Relaxed structures: Al0.125Ga0.875N/In0.3125Ga0.6875N on In0.045Ga0.955N(0001)

Each layer is strained to the substrate's lattice, and an alloy is one quasirandom cell.

Bulk Al0.125Ga0.875N, strained in its (0001) plane (Al0.125Ga0.875N), relaxed in r2SCAN+rVV10:
{"group": "Cm", "cell": {"a": 11.078, "b": 6.396, "c": 10.275, "beta": 90.0}, "sites": [["Al", "2a", 0.1669, 0, 0.1249], ["Al", "2a", 0.3328, 0, 0.3725], ["Ga", "2a", 0.1665, 0.5, 0.624], ["Ga", "2a", 0.1665, 0.5, 0.124], ["Ga", "2a", 0.1673, 0, 0.6232], ["Ga", "2a", 0.333, 0, 0.8751], ["Ga", "2a", 0.3335, 0.5, 0.874], ["Ga", "2a", 0.3335, 0.5, 0.3739], ["Ga", "4b", 0.0834, 0.2493, 0.875], ["Ga", "4b", 0.0836, 0.249, 0.373], ["Ga", "4b", 0.4164, 0.2487, 0.6231], ["Ga", "4b", 0.4166, 0.2494, 0.1249], ["N", "2a", 0.1664, 0.5, 0.8144], ["N", "2a", 0.1667, 0.5, 0.3134], ["N", "2a", 0.1669, 0, 0.8129], ["N", "2a", 0.1705, 0, 0.31], ["N", "2a", 0.3296, 0, 0.0653], ["N", "2a", 0.3331, 0, 0.5575], ["N", "2a", 0.3333, 0.5, 0.5639], ["N", "2a", 0.3336, 0.5, 0.0639], ["N", "4b", 0.0834, 0.2497, 0.563], ["N", "4b", 0.085, 0.244, 0.0659], ["N", "4b", 0.4149, 0.2446, 0.3153], ["N", "4b", 0.4167, 0.2492, 0.8135]]}

Bulk In0.3125Ga0.6875N, strained in its (0001) plane (11 Ga, 5 In and 16 N atoms), relaxed in r2SCAN+rVV10:
32
Lattice="6.396 0 0 -3.198 5.5391 0 0 0 10.9028" pbc="T T T"
N 1.694 0.953 0.547
N 3.21 3.594 0.498
N -0.019 3.719 0.475
N 4.694 0.972 0.558
Ga 3.182 1.861 1.288
In 0.007 1.858 1.362
In -1.613 4.608 1.428
In 1.608 4.598 1.373
N 3.1 1.918 3.285
N 0.09 1.909 3.508
N 1.605 4.508 3.493
N -1.605 4.609 3.569
Ga 1.63 0.943 4.127
In 4.751 0.943 4.172
Ga 0.012 3.706 4.195
Ga 3.186 3.667 4.169
N 1.717 0.879 6.073
N 0.013 3.796 6.128
N 3.2 3.677 6.154
N 4.711 0.872 6.269
Ga -1.589 4.625 6.802
In 0.042 1.845 6.898
Ga 3.191 1.843 6.871
Ga 1.604 4.604 6.867
N 3.183 1.842 8.815
N -1.609 4.622 8.78
N 1.601 4.609 8.829
N -0.001 1.831 9.005
Ga 1.621 0.907 9.528
Ga 4.763 0.916 9.52
Ga -0.014 3.711 9.488
Ga 3.202 3.681 9.47

A superlattice of the two layers (4 Al, 35 Ga, 9 In and 48 N atoms), relaxed in r2SCAN:
96
Lattice="6.396 0 0 -3.198 5.5391 0 0 0 31.7668" pbc="T T T"
N 1.572 0.954 0.64
N 3.199 3.679 0.624
N 0.005 3.647 0.664
N 4.835 0.944 0.808
Al 0.017 1.854 1.307
Ga 3.188 1.851 1.316
Ga -1.595 4.618 1.262
Ga 1.603 4.597 1.307
N 0.019 1.894 3.193
N 3.196 1.854 3.24
N -1.559 4.598 3.218
N 1.573 4.589 3.247
Ga 1.598 0.923 3.846
Ga 4.813 0.928 3.826
Al 0.004 3.689 3.833
Ga 3.208 3.7 3.858
N 0.001 3.694 5.719
N 1.602 0.922 5.781
N 4.804 0.926 5.769
N 3.205 3.696 5.792
Ga 3.204 1.845 6.408
Ga 0.003 1.856 6.395
Ga -1.585 4.614 6.407
Ga 1.594 4.616 6.395
N 0.003 1.852 8.333
N -1.59 4.617 8.348
N 1.596 4.618 8.34
N 3.202 1.845 8.35
Ga 1.596 0.927 8.978
Ga 4.806 0.925 8.978
Ga 0.004 3.691 8.986
Ga 3.2 3.697 8.967
N 1.561 0.945 10.923
N 4.838 0.944 10.923
N 0.003 3.652 10.93
N 3.198 3.698 10.903
Al 0.001 1.846 11.54
Ga 3.2 1.845 11.521
Ga -1.598 4.62 11.536
Ga 1.601 4.621 11.543
N 3.198 1.844 13.447
N -0.002 1.877 13.431
N -1.571 4.602 13.475
N 1.571 4.604 13.488
Al -0.004 3.686 14.047
Ga 1.602 0.929 14.082
Ga 4.792 0.935 14.095
Ga 3.203 3.683 14.084
N -0.014 3.688 15.883
N 1.682 0.964 16.01
N 4.706 0.98 16.036
N 3.208 3.593 16.002
Ga 3.18 1.857 16.746
In 0.011 1.863 16.842
In 1.587 4.593 16.81
In -1.59 4.605 16.853
N 3.095 1.911 18.739
N 1.597 4.502 18.935
N 0.089 1.908 18.979
N -1.603 4.606 19.004
Ga 1.63 0.934 19.569
In 4.746 0.935 19.605
Ga 0.008 3.707 19.639
Ga 3.184 3.665 19.594
N 1.715 0.874 21.514
N 3.198 3.676 21.582
N 0.009 3.796 21.57
N 4.707 0.868 21.703
Ga -1.596 4.621 22.228
In 0.037 1.842 22.314
Ga 3.188 1.843 22.291
Ga 1.604 4.601 22.289
N 3.18 1.845 24.236
N -1.615 4.62 24.203
N 1.601 4.607 24.251
N -0.004 1.83 24.424
Ga 1.62 0.906 24.932
Ga 4.758 0.915 24.926
Ga -0.017 3.712 24.889
Ga 3.199 3.68 24.886
N 3.206 3.595 26.822
N -0.025 3.726 26.779
N 1.695 0.951 26.853
N 4.683 0.97 26.866
In 0.002 1.858 27.631
Ga 3.176 1.859 27.593
In -1.612 4.612 27.732
In 1.598 4.601 27.676
N 3.091 1.911 29.596
N 0.084 1.908 29.765
N 1.589 4.515 29.801
N -1.6 4.62 29.879
Ga 1.605 0.956 30.429
Ga 3.182 3.672 30.434
In 4.76 0.953 30.458
Ga 0.005 3.683 30.482

A superlattice of the two layers (3 Al, 38 Ga, 7 In and 48 N atoms), relaxed in r2SCAN:
96
Lattice="6.396 0 0 -3.198 5.5391 0 0 0 31.7668" pbc="T T T"
N 3.185 1.849 0.621
N -1.561 4.597 0.601
N 1.562 4.583 0.633
N 0.004 1.888 0.8
Ga 1.61 0.908 1.304
Ga 4.781 0.911 1.281
Al -0.003 3.708 1.291
Ga 3.202 3.697 1.261
N 1.607 0.92 3.245
N 4.786 0.922 3.231
N -0.004 3.714 3.183
N 3.2 3.699 3.219
Ga -0.003 1.86 3.836
Ga 3.199 1.853 3.874
Ga -1.595 4.617 3.873
Ga 1.594 4.618 3.864
N 0 1.855 5.793
N 3.199 1.851 5.825
N -1.596 4.62 5.822
N 1.597 4.621 5.816
Ga 1.592 0.932 6.455
Ga 4.805 0.931 6.455
Ga 0.002 3.692 6.457
Ga 3.197 3.7 6.454
N 1.562 0.949 8.414
N 4.838 0.948 8.414
N 0.003 3.655 8.409
N 3.198 3.7 8.4
Ga 3.201 1.848 9.026
Al 0.001 1.854 9.034
Ga -1.592 4.621 9.029
Ga 1.596 4.622 9.036
N 0.001 1.892 10.933
N 3.202 1.848 10.969
N -1.559 4.601 10.977
N 1.565 4.602 10.989
Ga 1.593 0.926 11.588
Ga 4.808 0.931 11.603
Al 0 3.691 11.583
Ga 3.205 3.701 11.589
N 1.597 0.918 13.534
N -0.005 3.694 13.477
N 3.209 3.7 13.527
N 4.804 0.927 13.563
Ga 0.018 1.866 14.176
Ga 3.186 1.861 14.161
Ga -1.591 4.611 14.181
Ga 1.598 4.594 14.154
N 0.097 1.905 16.12
N 3.109 1.908 16.092
N 1.605 4.502 16.088
N -1.601 4.608 16.149
Ga 1.616 0.923 16.786
In 4.79 0.914 16.827
Ga 0.011 3.706 16.801
Ga 3.19 3.687 16.813
N 1.694 0.867 18.736
N 3.193 3.688 18.807
N 0.006 3.797 18.755
N 4.711 0.867 18.929
Ga 3.181 1.841 19.496
Ga -1.594 4.618 19.455
Ga 1.594 4.6 19.516
In 0.032 1.854 19.55
N -1.61 4.613 21.441
N 3.177 1.837 21.458
N 1.594 4.601 21.487
N -0.005 1.828 21.664
Ga -0.017 3.705 22.146
Ga 3.198 3.672 22.117
Ga 1.618 0.902 22.174
Ga 4.756 0.911 22.163
N -0.02 3.714 24.042
N 1.693 0.949 24.106
N 4.691 0.968 24.117
N 3.208 3.587 24.059
Ga 3.181 1.856 24.844
In 0.005 1.851 24.915
In 1.608 4.595 24.927
In -1.616 4.605 24.982
N 3.101 1.914 26.856
N 0.09 1.904 27.073
N 1.608 4.506 27.057
N -1.605 4.608 27.132
Ga 1.63 0.939 27.689
In 4.753 0.938 27.733
Ga 0.012 3.704 27.744
Ga 3.188 3.665 27.729
N 1.719 0.876 29.649
N 3.204 3.68 29.728
N 0.014 3.799 29.68
N 4.715 0.871 29.843
Ga 3.193 1.846 30.433
In 0.044 1.854 30.449
Ga -1.581 4.621 30.371
Ga 1.6 4.598 30.426
